Relaxed point defects in MgIn2SnAs4 (I-42m)

Each is one defect in a periodic cell, named by the atoms that it adds and removes. Nearby atoms may have rearranged, and its site needn't be the most stable one. Unless it was free, the lattice is the bulk crystal's, which may come from another functional.

Ge in place of one As atom (As23GeIn12Mg6Sn6, charge +1, atomic moments summing to 1.1 μB), loosely relaxed in r2SCAN+rVV10:
48
Lattice="3.0373 -9.112 -6.0099 3.0373 9.112 -6.0099 9.112 -3.0373 6.0099" pbc="T T T"
In 6.081 -3.039 -9.024
In 9.113 -0.081 -9.017
In 5.987 3.034 -9.022
As 4.572 -4.532 -7.495
As 7.58 -1.535 -7.474
As 4.526 1.51 -7.469
Sn 6.074 -6.081 -6.006
Mg 3.055 -3.017 -6.031
Mg 9.132 -3.036 -6.018
Sn 6.073 0.004 -5.991
Sn 12.134 0.016 -6.007
Sn 6.09 6.054 -6.008
As 7.612 -4.533 -4.553
Ge 4.558 -7.589 -4.511
As 13.642 -4.567 -4.524
As 4.553 -1.523 -4.525
As 10.623 -1.517 -4.54
As 7.614 1.533 -4.545
As 4.555 4.55 -4.543
In 9.107 -6.067 -3.019
In 6.088 -3.041 -3.008
In 12.13 -3.038 -2.998
In 3.069 0.034 -3.007
In 9.109 0.003 -3.009
In 6.093 3.046 -3.018
As 10.657 -10.594 -1.466
As 7.576 -7.598 -1.522
As 4.546 -4.577 -1.524
As 10.62 -4.559 -1.479
As 1.561 -1.491 -1.467
As 7.596 -1.514 -1.477
As 4.589 1.543 -1.487
As 10.635 1.522 -1.483
As 7.604 4.567 -1.481
Mg 6.068 -6.08 -0.035
Sn 9.116 -3.032 0.008
Mg 6.077 0.004 -0.021
Mg 12.135 0.014 0.003
Sn 9.094 3.018 0.004
Mg 12.082 6.002 -0.018
As 10.621 -7.546 1.449
As 7.587 -4.569 1.458
As 4.596 -1.537 1.46
As 10.64 -1.506 1.478
As 7.575 1.501 1.478
In 9.112 -6.046 3.035
In 6.111 -3.045 3.03
In 9.14 0.025 3.008

Ge in place of one As atom (As63GeIn32Mg16Sn16, charge -1), relaxed in r2SCAN+rVV10:
128
Lattice="0 -12.1493 -12.0198 -12.1493 0 -12.0198 12.1493 0 -12.0198" pbc="T T T"
In -3.019 -12.132 -33.042
As -1.525 -10.604 -31.512
Mg -3.036 -9.108 -30.041
As -4.548 -10.625 -28.576
As 1.523 -10.629 -28.582
As -1.518 -7.591 -28.575
In 3.036 -12.147 -27.05
In 0.003 -9.114 -27.052
In -9.091 -12.128 -27.025
In -6.075 -9.119 -27.045
In -3.031 -6.073 -27.044
As -7.579 -10.607 -25.509
As -1.512 -10.635 -25.516
As 4.564 -10.635 -25.518
As -4.561 -7.583 -25.521
As 1.511 -7.584 -25.518
As -1.512 -4.556 -25.516
Mg -6.095 -12.146 -24.034
Mg -0.001 -12.148 -24.035
Mg 6.078 -12.144 -24.033
Sn -9.161 -9.159 -23.985
Sn -3.043 -9.113 -24.039
Sn 3.04 -9.107 -24.042
Mg 0 -6.069 -24.035
Sn -3.047 -3.044 -24.03
Ge -10.709 -10.711 -22.622
As -4.569 -10.631 -22.559
As 1.516 -10.632 -22.563
As 7.597 -10.633 -22.564
As -7.582 -7.584 -22.586
As -1.515 -7.587 -22.564
As 4.561 -7.587 -22.558
As -4.569 -4.568 -22.559
As 1.513 -4.551 -22.566
As -1.529 -1.527 -22.56
In -9.171 -12.092 -21.08
In -12.09 -9.172 -21.079
In 3.042 -12.147 -21.033
In -6.1 -9.102 -21.034
In 0 -9.108 -21.033
In 6.084 -9.112 -21.035
In -9.099 -6.1 -21.035
In -3.04 -6.075 -21.029
In 3.034 -6.064 -21.036
In -6.075 -3.039 -21.027
In 0.014 -3.018 -21.023
As -7.606 -10.637 -19.511
As -1.526 -10.621 -19.506
As 4.551 -10.619 -19.503
As -10.636 -7.602 -19.512
As -4.55 -7.602 -19.505
As 1.526 -7.595 -19.505
As 7.606 -7.594 -19.508
As -7.604 -4.548 -19.503
As -1.526 -4.542 -19.51
As 4.551 -4.542 -19.507
As -4.544 -1.521 -19.51
As 1.544 -1.525 -19.494
Sn -6.076 -12.136 -18.039
Sn 0.004 -12.143 -18.026
Mg -9.112 -9.109 -18.042
Mg -3.036 -9.106 -18.022
Mg 3.037 -9.108 -18.02
Sn -12.136 -6.075 -18.04
Sn -6.073 -6.072 -18.03
Sn -0.004 -6.067 -18.031
Sn 6.075 -6.073 -18.035
Mg -9.109 -3.032 -18.022
Mg -3.038 -3.034 -18.024
Mg 3.038 -3.035 -18.021
Sn -6.07 -0.001 -18.03
Sn -0.007 -0.007 -18.043
As -4.551 -10.623 -16.556
As -7.599 -7.598 -16.553
As -1.517 -7.596 -16.551
As 4.556 -7.592 -16.553
As -10.623 -4.551 -16.557
As -4.551 -4.55 -16.55
As 1.525 -4.549 -16.556
As 7.6 -4.55 -16.554
As -7.598 -1.515 -16.55
As 4.557 -1.518 -16.555
As 1.525 -10.623 -16.545
As -1.524 -1.525 -16.547
In -3.042 -12.137 -15.029
In -6.069 -9.107 -15.026
In 0.019 -9.089 -15.007
In -9.108 -6.069 -15.026
In -3.035 -6.074 -15.023
In 3.03 -6.076 -15.023
In -12.138 -3.041 -15.031
In -6.075 -3.034 -15.023
In -0.001 -3.039 -15.025
In 6.076 -3.032 -15.024
In -3.039 -0.001 -15.025
As -1.526 -10.621 -13.516
As -4.564 -7.582 -13.492
As 1.538 -7.576 -13.486
As -7.585 -4.56 -13.493
As -1.507 -4.565 -13.492
As 4.565 -4.559 -13.501
As -10.628 -1.522 -13.515
As -4.568 -1.505 -13.491
As 1.513 -1.511 -13.495
As 7.589 -1.509 -13.494
Mg 12.104 -0.038 -12.066
Sn -3.025 -9.096 -12.012
Mg -6.074 -6.069 -12.013
Mg 0 -6.09 -12.012
Mg 6.073 -6.075 -12.019
Sn -9.101 -3.022 -12.013
Sn -3.039 -3.037 -12.025
Sn 3.036 -3.041 -12.019
As -1.506 -7.594 -10.519
As -4.557 -4.558 -10.542
As 1.52 -4.568 -10.538
As -7.594 -1.507 -10.52
As -1.514 -1.515 -10.543
As 4.563 -1.514 -10.543
In -3.03 -6.074 -9.027
In -6.075 -3.031 -9.028
In 0.002 -3.043 -9.016
In -3.043 0.001 -9.017
As -1.528 -4.547 -7.483
As -4.549 -1.526 -7.485
As 1.526 -1.523 -7.487
Mg -3.035 -3.032 -6.006
As -1.521 -1.519 -4.53

Ge in place of one As atom (As63GeIn32Mg16Sn16, atomic moments summing to 0.5 μB), relaxed in r2SCAN+rVV10:
128
Lattice="0 -12.1493 -12.0198 -12.1493 0 -12.0198 12.1493 0 -12.0198" pbc="T T T"
As -1.549 -10.615 -31.505
Sn 0.003 -12.147 -30.061
As -4.54 -10.63 -28.588
As 1.525 -10.625 -28.58
As -1.516 -7.587 -28.573
In -3.035 -12.148 -27.047
In 3.038 -12.147 -27.049
In 0.003 -9.112 -27.05
As -7.556 -10.62 -25.554
As -1.508 -10.636 -25.521
As 4.566 -10.636 -25.522
As -4.556 -7.576 -25.524
As 1.511 -7.581 -25.52
As -1.5 -4.55 -25.516
Sn -3.036 -9.109 -24.052
Mg -6.081 -12.137 -24.042
Mg 0.001 -12.146 -24.036
Mg 6.075 -12.143 -24.033
Sn 3.041 -9.106 -24.049
Mg 0.002 -6.07 -24.034
As -4.558 -10.628 -22.571
As 1.518 -10.63 -22.569
As 7.591 -10.629 -22.566
As -7.601 -7.602 -22.596
As -1.515 -7.587 -22.57
As 4.563 -7.585 -22.568
As -4.56 -4.558 -22.566
As 1.518 -4.556 -22.566
Ge -10.582 -10.582 -22.502
As -1.521 -1.52 -22.529
In -6.095 -9.116 -21.053
In 12.086 -9.127 -21.072
In 3.025 -0.061 -21.073
In -3.037 -12.145 -21.042
In 3.042 -12.145 -21.04
In 9.102 -12.138 -21.018
In 0.003 -9.107 -21.04
In 6.077 -9.106 -21.036
In -3.042 -6.08 -21.039
In 3.042 -6.07 -21.037
In 0.01 -3.047 -21.017
As -7.615 -10.644 -19.53
As -1.526 -10.618 -19.513
As 4.55 -10.618 -19.508
As -10.646 -7.614 -19.534
As -4.563 -7.609 -19.522
As 1.528 -7.595 -19.511
As 7.605 -7.593 -19.51
As -7.612 -4.562 -19.519
As -1.536 -4.554 -19.508
As 4.553 -4.542 -19.508
As -4.556 -1.533 -19.509
As 1.533 -1.546 -19.489
Mg -9.122 -9.118 -18.052
Sn -6.075 -12.145 -18.043
Sn 0.007 -12.14 -18.043
Mg -3.044 -9.11 -18.035
Mg 3.041 -9.104 -18.027
Mg 9.108 -9.097 -18.016
Sn -6.076 -6.076 -18.042
Sn -0.002 -6.073 -18.037
Sn 6.079 -6.068 -18.04
Mg -3.036 -3.033 -18.024
Mg 3.048 -3.037 -18.016
As -4.547 -10.625 -16.554
As 1.526 -10.622 -16.559
As -7.605 -7.604 -16.573
As -1.533 -7.596 -16.566
As 4.561 -7.588 -16.563
As -4.553 -4.553 -16.561
As -10.625 -4.546 -16.553
As 1.519 -4.541 -16.568
As 7.603 -4.546 -16.558
As -7.597 -1.531 -16.566
As -1.519 -1.518 -16.556
As 4.562 -1.516 -16.553
In 6.1 -9.101 -15.052
In 3.048 -6.05 -15.051
In -3.023 -12.141 -15.022
In 3.059 -12.138 -15.04
In -6.078 -9.11 -15.036
In 0.01 -9.089 -15.04
In -9.111 -6.078 -15.035
In -3.034 -6.069 -15.029
In 9.121 -6.062 -15.028
In -6.07 -3.033 -15.03
In 0.003 -3.034 -15.028
In 6.088 -3.028 -15.028
As -1.49 -10.61 -13.485
As -4.57 -7.581 -13.509
As 1.526 -7.554 -13.532
As -7.584 -4.566 -13.511
As -1.505 -4.562 -13.5
As 4.573 -4.554 -13.506
As -10.613 -1.486 -13.482
As -4.565 -1.504 -13.497
As 1.512 -1.507 -13.499
As 7.596 -1.498 -13.493
Sn 3.019 -9.129 -12.084
Sn -3.045 -9.093 -12.024
Mg -6.074 -6.069 -12.019
Mg 0.009 -6.077 -12.021
Mg 6.073 -6.074 -12.027
Sn -9.096 -3.042 -12.023
Sn -3.033 -3.033 -12.03
Sn 3.041 -3.035 -12.031
Sn 9.116 -3.033 -12.026
Mg 12.112 -0.03 -12.014
As -4.556 -4.555 -10.552
As 1.521 -4.558 -10.55
As -1.538 -7.558 -10.548
As -7.557 -1.537 -10.548
As -1.512 -1.513 -10.546
As 4.562 -1.514 -10.548
In -3.045 -6.054 -9.011
In 3.035 -6.095 -9.035
In -6.055 -3.046 -9.011
In 0.005 -3.037 -9.021
In 6.068 -3.042 -9.017
As -1.523 -4.538 -7.485
As -4.54 -1.521 -7.488
As 1.53 -1.523 -7.495
Sn 0.004 -6.074 -6.023
Mg -3.032 -3.029 -6.003
Mg 3.035 -3.04 -6.015
Sn 6.075 0 -6.017
As -1.511 -1.51 -4.534
In 0.008 -3.021 -3.002

Tl in place of one Mg atom (As24In12Mg5Sn6Tl, charge +1), relaxed in r2SCAN+rVV10:
48
Lattice="3.0373 -9.112 -6.0099 3.0373 9.112 -6.0099 9.112 -3.0373 6.0099" pbc="T T T"
Tl 6.075 0.004 -12.007
In 6.115 -3.055 -8.999
In 9.14 -0.04 -8.985
In 6.032 3.065 -8.991
As 4.552 -4.542 -7.481
As 7.598 -1.523 -7.47
As 4.548 1.527 -7.472
Sn 6.093 -6.062 -6.033
Mg 9.104 -3.043 -6.003
Sn 6.071 -0.001 -6.005
Sn 12.132 0.014 -5.992
Sn 6.091 6.062 -5.991
As 4.6 -7.549 -4.461
As 13.62 -4.597 -4.473
As 7.592 -4.549 -4.527
As 4.547 -1.526 -4.536
As 10.615 -1.522 -4.538
As 7.598 1.526 -4.541
As 4.552 4.545 -4.538
In 9.114 -6.07 -3.015
In 6.073 -3.029 -3.006
In 12.121 -2.998 -2.981
In 3.058 0.034 -3.033
In 9.099 -0.001 -3.014
In 6.079 3.03 -3.011
In 12.103 3.017 -3.031
In 9.093 6.027 -3.034
As 10.592 -10.595 -1.537
As 7.598 -7.583 -1.48
As 4.557 -4.551 -1.481
As 10.632 -4.562 -1.478
As 1.551 -1.554 -1.535
As 7.588 -1.512 -1.477
As 4.569 1.51 -1.474
As 10.631 1.504 -1.479
As 7.574 4.566 -1.473
Mg 6.06 -6.084 -0.023
Mg 12.148 -6.065 -0.008
Sn 9.107 -3.04 -0.011
Mg 6.084 0 -0.006
Mg 12.145 0.004 -0.003
Sn 9.092 3.019 -0.032
As 10.635 -7.576 1.47
As 7.578 -4.571 1.45
As 4.573 -1.511 1.473
As 10.634 -1.516 1.461
As 7.588 1.513 1.478
In 9.152 0.02 2.98

Tl in place of one Mg atom (As24In12Mg5Sn6Tl, charge -1), relaxed in r2SCAN+rVV10:
48
Lattice="3.0373 -9.112 -6.0099 3.0373 9.112 -6.0099 9.112 -3.0373 6.0099" pbc="T T T"
In 5.967 -3.11 -9.078
In 9.099 -0.07 -9.002
In 6.018 3.016 -8.96
As 7.506 -1.576 -7.558
As 4.505 -4.594 -7.484
As 4.49 1.449 -7.511
Mg 9.219 -2.937 -6.155
Sn 6.186 -5.972 -6.013
Sn 6.053 -0.032 -6.032
Sn 6.012 6.11 -6.022
Tl 3.382 -8.693 -5.476
As 13.619 -4.621 -4.621
As 7.768 -4.375 -4.625
As 10.678 -1.532 -4.564
As 7.61 1.499 -4.594
As 4.509 4.522 -4.58
As 4.542 -1.541 -4.522
As 5.39 -6.765 -3.665
In 9.109 -0.047 -3.058
In 6.055 3.003 -3.079
In 9.036 -6.064 -3.038
In 12.112 -3.153 -3.048
In 6.092 -3.083 -3.033
In 2.974 -0.039 -3.004
As 7.586 4.513 -1.551
As 10.639 -10.708 -1.455
As 10.597 -4.607 -1.466
As 7.57 -1.512 -1.488
As 4.535 1.51 -1.524
As 10.604 1.485 -1.515
As 7.614 -7.638 -1.447
As 4.507 -4.505 -1.445
As 1.418 -1.466 -1.426
Mg 6.058 -6.076 -0.084
Sn 9.182 -9.108 0
Mg 12.148 -6.084 -0.001
Sn 9.094 -3.042 -0.02
Mg 6.006 -0.016 -0.032
Mg 12.111 -0.03 -0.045
Sn 9.038 2.962 -0.023
As 7.579 -4.595 1.433
As 10.678 -7.601 1.504
As 4.519 -1.523 1.469
As 10.607 -1.519 1.468
As 7.501 1.462 1.481
In 9.114 -6.076 3.007
In 6.091 -3.057 2.97
In 9.036 -0.046 3.004

Si in place of one As atom (As23In12Mg6SiSn6, charge +1), loosely relaxed in r2SCAN+rVV10:
48
Lattice="3.0373 -9.112 -6.0099 3.0373 9.112 -6.0099 9.112 -3.0373 6.0099" pbc="T T T"
In 6.082 -2.987 -9.095
As 4.458 -4.503 -7.698
As 7.599 -1.541 -7.49
As 4.584 1.529 -7.505
Sn 5.884 -6.29 -6.528
Mg 9.079 -3.06 -6.007
Sn 6.081 -0.004 -6.034
Mg 3.058 3.047 -6.046
Mg 3.224 -8.904 -5.948
Sn 12.174 -0.052 -5.893
As 4.53 -1.605 -4.672
As 13.747 -4.422 -4.58
As 7.642 1.505 -4.583
As 4.556 4.584 -4.561
As 10.594 -1.592 -4.471
As 6.96 -5.195 -4.317
Si 5.166 -7.002 -4.157
In 3.021 -0.072 -3.178
In 6.141 3.071 -3.115
In 9.093 -6.217 -3
In 3.072 -6 -2.961
In 5.94 -3.062 -3
In 12.161 -3.072 -2.966
In 9.111 0.011 -3.002
In 6.161 -9.096 -2.928
In 9.152 6.104 -2.928
As 4.626 1.433 -1.732
As 7.557 -1.556 -1.555
As 10.58 -4.61 -1.524
As 10.642 1.536 -1.476
As 7.563 4.569 -1.464
As 10.708 -10.58 -1.426
As 1.566 -1.411 -1.426
As 7.657 -7.637 -1.332
As 4.52 -4.497 -1.346
Mg 12.072 -6.172 -0.061
Mg 6.037 -0.015 -0.092
Mg 6.11 -6.043 0.008
Sn 9.068 -3.065 -0.05
Sn 9.17 3.105 -0.023
Sn 3.056 -2.941 0.082
As 7.558 1.55 1.334
As 10.608 -1.524 1.382
As 7.589 -4.542 1.523
As 4.631 -1.461 1.544
As 10.62 -7.571 1.562
In 9.026 -0.004 2.848
In 9.127 -6.004 3.078

Si in place of one As atom (As23In12Mg6SiSn6, charge +3), loosely relaxed in r2SCAN+rVV10:
48
Lattice="3.0373 -9.112 -6.0099 3.0373 9.112 -6.0099 9.112 -3.0373 6.0099" pbc="T T T"
In 6.037 -3.176 -8.933
In 8.848 -0.093 -8.687
In 5.645 3.33 -8.696
As 4.48 1.426 -7.454
As 4.597 -4.754 -7.395
As 7.433 -1.684 -7.286
Sn 6.272 -6.371 -6.173
Mg 3.114 -3.097 -6.054
Mg 14.777 -3.164 -5.97
Mg 3.036 3.059 -6.006
Mg 9.055 -3.141 -5.885
Sn 6.044 0.012 -5.91
Sn 12.033 0.071 -5.94
Si 5.449 -8.748 -5.246
As 7.712 1.529 -4.621
As 4.557 4.596 -4.56
As 7.486 -4.723 -4.538
As 4.495 -1.544 -4.527
As 10.59 -1.539 -4.506
As 13.571 -4.679 -4.374
In 6.282 3.177 -3.199
In 9.094 -6.125 -3.05
In 6.069 -3.051 -3.086
In 3.167 0.159 -3.077
In 11.85 3.172 -3.067
In 12.026 -3.097 -2.974
In 9.125 0.023 -3.001
As 4.889 1.575 -1.739
As 7.63 -1.58 -1.553
As 7.521 -7.575 -1.52
As 4.523 -4.485 -1.492
As 7.579 4.673 -1.48
As 10.659 -10.432 -1.383
As 10.595 -4.674 -1.444
As 10.628 1.573 -1.433
As 1.714 -1.082 -1.18
Mg 6.173 0.001 -0.164
Mg 6.082 -6.005 -0.055
Sn 9.144 -3.039 -0.035
Sn 9.043 3.064 -0.002
Sn 3.049 -2.99 0.052
As 10.63 -1.497 1.445
As 4.45 -1.237 1.391
As 7.555 1.489 1.43
As 10.531 -7.415 1.495
As 7.412 -4.305 1.467
In 9.142 0.05 2.939
In 6.04 -2.782 3.163

Si in place of one As atom (As23In12Mg6SiSn6, charge +2, atomic moments summing to 0.6 μB), loosely relaxed in r2SCAN+rVV10:
48
Lattice="3.0373 -9.112 -6.0099 3.0373 9.112 -6.0099 9.112 -3.0373 6.0099" pbc="T T T"
In 6.083 -2.989 -9.099
In 9.204 -0.006 -8.892
As 4.456 -4.501 -7.711
As 7.589 -1.548 -7.485
As 4.584 1.51 -7.502
Sn 5.888 -6.282 -6.538
Mg 3.228 -8.895 -5.951
Mg 9.068 -3.074 -5.996
Sn 6.085 -0.004 -6.01
Sn 12.166 -0.062 -5.883
As 4.525 -1.608 -4.678
As 13.756 -4.413 -4.587
As 7.648 1.508 -4.579
As 4.554 4.576 -4.567
As 10.586 -1.599 -4.471
As 6.963 -5.197 -4.321
Si 5.186 -6.989 -4.156
In 3.02 -0.07 -3.181
In 6.14 3.072 -3.108
In 9.105 -6.224 -3.007
In 5.939 -3.053 -3.003
In 12.156 -3.08 -2.967
In 9.11 0.012 -2.993
In 3.05 -5.996 -2.918
In 9.147 6.112 -2.911
As 4.624 1.43 -1.741
As 7.559 -1.564 -1.563
As 10.57 -4.61 -1.533
As 10.643 1.539 -1.481
As 7.561 4.573 -1.467
As 10.706 -10.568 -1.433
As 1.571 -1.411 -1.433
As 7.665 -7.627 -1.331
As 4.531 -4.494 -1.347
Mg 12.075 -6.167 -0.075
Mg 6.043 -0.009 -0.104
Mg 6.11 -6.042 0.015
Sn 9.063 -3.068 -0.045
Mg 12.163 0.008 -0.035
Sn 9.176 3.114 -0.021
Sn 3.044 -2.947 0.084
As 7.565 1.551 1.316
As 10.607 -1.528 1.375
As 10.632 -7.576 1.549
As 7.585 -4.54 1.525
As 4.623 -1.45 1.527
In 9.028 -0.001 2.84
In 9.13 -6.003 3.089

Si in place of one As atom (As63In32Mg16SiSn16, charge -1), relaxed in r2SCAN+rVV10:
128
Lattice="0 -12.1493 -12.0198 -12.1493 0 -12.0198 12.1493 0 -12.0198" pbc="T T T"
In -3.016 -12.134 -33.043
As -1.518 -10.601 -31.521
Mg -3.034 -9.111 -30.045
As -4.549 -10.624 -28.576
As 1.525 -10.628 -28.585
As -1.518 -7.593 -28.577
In 3.037 -12.148 -27.053
In 0.004 -9.115 -27.054
In -9.097 -12.135 -27.024
In -6.078 -9.12 -27.042
In -3.031 -6.074 -27.046
As -7.584 -10.612 -25.507
As -1.511 -10.635 -25.519
As 4.565 -10.637 -25.52
As -4.561 -7.584 -25.522
As 1.511 -7.585 -25.519
As -1.511 -4.559 -25.517
Mg 6.078 -12.145 -24.034
Sn -9.163 -9.162 -23.984
Sn -3.043 -9.114 -24.041
Sn 3.041 -9.109 -24.044
Mg 0.001 -6.071 -24.035
Sn -3.041 -3.041 -24.032
Si -10.674 -10.677 -22.61
As -4.57 -10.632 -22.561
As 1.517 -10.633 -22.564
As 7.598 -10.635 -22.565
As -7.583 -7.585 -22.59
As -1.515 -7.589 -22.565
As 4.562 -7.588 -22.56
As -4.565 -4.565 -22.561
As 1.513 -4.553 -22.566
As -1.522 -1.523 -22.563
In -9.183 -12.085 -21.101
In -12.081 -9.185 -21.1
In -6.102 -9.105 -21.037
In 0 -9.11 -21.034
In 6.084 -9.115 -21.037
In -9.101 -6.102 -21.037
In -3.039 -6.075 -21.031
In 3.035 -6.066 -21.037
In -6.074 -3.039 -21.029
In 0.014 -3.019 -21.024
As -7.609 -10.643 -19.52
As -1.527 -10.623 -19.507
As 4.551 -10.62 -19.504
As -10.64 -7.608 -19.521
As -4.551 -7.604 -19.508
As 1.527 -7.597 -19.506
As 7.605 -7.597 -19.508
As -7.605 -4.55 -19.506
As -1.524 -4.544 -19.51
As 4.551 -4.544 -19.507
As -4.544 -1.521 -19.511
As 1.548 -1.519 -19.503
Sn -6.079 -12.138 -18.044
Sn 0.003 -12.145 -18.027
Mg -9.111 -9.112 -18.05
Mg -3.036 -9.108 -18.024
Mg 3.037 -9.11 -18.02
Sn -12.136 -6.08 -18.045
Sn -6.074 -6.075 -18.033
Sn -0.003 -6.07 -18.031
Sn 6.075 -6.075 -18.035
Mg -9.109 -3.034 -18.024
Mg -3.038 -3.036 -18.025
Mg 3.037 -3.033 -18.025
Sn -6.071 -0.002 -18.03
Sn -0.004 -0.005 -18.048
As -4.551 -10.627 -16.56
As -7.6 -7.601 -16.558
As -1.517 -7.599 -16.551
As 4.556 -7.594 -16.552
As -10.624 -4.553 -16.56
As -4.551 -4.552 -16.553
As 1.526 -4.551 -16.556
As 7.601 -4.551 -16.555
As -7.6 -1.517 -16.551
As -1.522 -1.523 -16.552
As 4.558 -1.52 -16.556
As 1.525 -10.625 -16.545
In -3.041 -12.14 -15.03
In -6.069 -9.109 -15.03
In 0.015 -9.096 -15.005
In -9.109 -6.073 -15.031
In -3.036 -6.076 -15.025
In 3.03 -6.079 -15.021
In -12.139 -3.042 -15.031
In -6.076 -3.036 -15.025
In 0 -3.039 -15.027
In 6.078 -3.033 -15.026
In -3.038 -0.002 -15.027
As -1.522 -10.633 -13.511
As -4.564 -7.586 -13.494
As 1.535 -7.582 -13.485
As -7.587 -4.564 -13.497
As -1.508 -4.565 -13.495
As 4.565 -4.559 -13.503
As -10.635 -1.522 -13.51
As -4.567 -1.507 -13.494
As 1.513 -1.51 -13.497
As 7.589 -1.51 -13.495
Sn -3.023 -9.101 -12.016
Mg -6.074 -6.072 -12.016
Mg -0.002 -6.09 -12.014
Mg 6.075 -6.074 -12.02
Sn -9.103 -3.025 -12.017
Sn -3.04 -3.039 -12.026
Sn 3.037 -3.042 -12.02
Mg -6.095 -0.001 -12.015
Mg -0.001 0.001 -12.017
Mg 12.133 -0.014 -12.036
As -1.505 -7.598 -10.522
As -4.558 -4.56 -10.543
As 1.519 -4.569 -10.541
As -7.597 -1.509 -10.523
As -1.514 -1.516 -10.545
As 4.563 -1.515 -10.544
In -3.029 -6.079 -9.028
In -6.077 -3.032 -9.028
In 0.001 -3.044 -9.018
In -3.043 0 -9.019
In 3.042 0.001 -9.014
As -1.528 -4.549 -7.486
As -4.549 -1.528 -7.488
As 1.525 -1.524 -7.489
Mg -3.035 -3.034 -6.009
As -1.522 -1.522 -4.533

Si in place of one As atom (As63In32Mg16SiSn16, atomic moments summing to 0.5 μB), relaxed in r2SCAN+rVV10:
128
Lattice="0 -12.1493 -12.0198 -12.1493 0 -12.0198 12.1493 0 -12.0198" pbc="T T T"
As -1.54 -10.611 -31.511
As -4.543 -10.63 -28.584
As 1.524 -10.627 -28.58
As -1.519 -7.59 -28.57
In 3.036 -12.147 -27.048
In 0.003 -9.114 -27.049
As -7.563 -10.625 -25.545
As -1.509 -10.637 -25.52
As 4.565 -10.637 -25.52
As -4.557 -7.578 -25.52
As 1.51 -7.584 -25.518
As -1.502 -4.553 -25.514
Mg -6.084 -12.143 -24.037
Mg -0.001 -12.147 -24.035
Mg 6.074 -12.144 -24.032
Sn -3.037 -9.111 -24.048
Sn 3.04 -9.109 -24.047
Mg 0.002 -6.072 -24.032
Mg -0.019 -0.014 -24.016
As -4.56 -10.631 -22.568
As 1.517 -10.631 -22.567
As 7.59 -10.632 -22.564
As -7.604 -7.605 -22.59
As -1.514 -7.589 -22.568
As 4.562 -7.587 -22.566
As -4.558 -4.557 -22.564
As 1.517 -4.558 -22.564
Si -10.569 -10.57 -22.507
As -1.517 -1.517 -22.529
In 12.115 -9.148 -21.089
In 3.004 -0.032 -21.09
In -3.038 -12.147 -21.04
In 3.04 -12.146 -21.038
In 9.104 -12.138 -21.016
In -6.094 -9.118 -21.049
In 0.002 -9.109 -21.038
In 6.076 -9.109 -21.034
In -3.04 -6.08 -21.037
In 3.04 -6.072 -21.035
In 0.011 -3.046 -21.015
As -7.615 -10.645 -19.528
As -1.527 -10.62 -19.511
As 4.549 -10.621 -19.506
As -10.646 -7.615 -19.531
As -4.561 -7.609 -19.519
As 1.527 -7.597 -19.509
As 7.602 -7.596 -19.507
As -7.611 -4.56 -19.516
As -1.534 -4.554 -19.505
As 4.551 -4.545 -19.505
As -4.556 -1.532 -19.507
As 1.538 -1.538 -19.495
Sn 0.007 -12.142 -18.041
Mg -9.121 -9.118 -18.05
Mg -3.044 -9.112 -18.033
Mg 3.039 -9.106 -18.025
Mg 9.11 -9.101 -18.018
Sn -6.077 -6.077 -18.04
Sn -0.002 -6.074 -18.034
Sn 6.077 -6.071 -18.036
Mg -3.038 -3.035 -18.023
Mg 3.046 -3.035 -18.017
Sn 0.001 0.001 -18.043
As -4.547 -10.627 -16.552
As 1.525 -10.624 -16.557
As -7.604 -7.604 -16.569
As -1.533 -7.598 -16.563
As 4.558 -7.591 -16.559
As -4.554 -4.554 -16.56
As -10.627 -4.548 -16.552
As 1.52 -4.543 -16.565
As 7.602 -4.548 -16.556
As -7.598 -1.531 -16.563
As -1.52 -1.52 -16.556
As 4.561 -1.519 -16.55
In -3.024 -12.144 -15.02
In 3.054 -12.143 -15.036
In -6.078 -9.112 -15.033
In 0.006 -9.094 -15.037
In 6.094 -9.104 -15.045
In -9.113 -6.078 -15.032
In -3.037 -6.072 -15.027
In 3.045 -6.056 -15.044
In 9.118 -6.065 -15.025
In -6.071 -3.036 -15.028
In 0.002 -3.035 -15.027
In 6.086 -3.03 -15.026
In -3.036 0 -15.026
As -1.491 -10.616 -13.48
As -4.57 -7.584 -13.506
As 1.522 -7.562 -13.524
As -7.585 -4.567 -13.508
As -1.507 -4.564 -13.499
As 4.571 -4.556 -13.502
As -10.618 -1.488 -13.477
As -4.566 -1.506 -13.497
As 1.512 -1.508 -13.497
As 7.595 -1.5 -13.491
Sn 3.01 -9.138 -12.07
Sn -3.043 -9.096 -12.02
Mg -6.074 -6.071 -12.017
Mg 0.003 -6.08 -12.017
Mg 6.072 -6.075 -12.023
Sn -9.097 -3.043 -12.019
Sn -3.035 -3.035 -12.028
Sn 3.039 -3.037 -12.028
Sn 9.118 -3.031 -12.024
As -1.533 -7.567 -10.54
As -4.557 -4.557 -10.548
As 1.519 -4.56 -10.548
As -7.567 -1.533 -10.54
As -1.513 -1.515 -10.545
As 4.561 -1.515 -10.547
In -3.044 -6.06 -9.009
In 3.033 -6.095 -9.03
In -6.06 -3.046 -9.009
In 0.003 -3.039 -9.019
In 6.069 -3.041 -9.016
As -1.524 -4.54 -7.483
As -4.541 -1.523 -7.486
As 1.528 -1.525 -7.493
Sn 0.001 -6.077 -6.021
Mg -3.034 -3.031 -6.002
Mg 3.034 -3.041 -6.012
Sn -6.076 0.001 -6.021
Sn 6.074 -0.001 -6.015
As -1.512 -1.512 -4.532
In 0.006 -3.023 -3
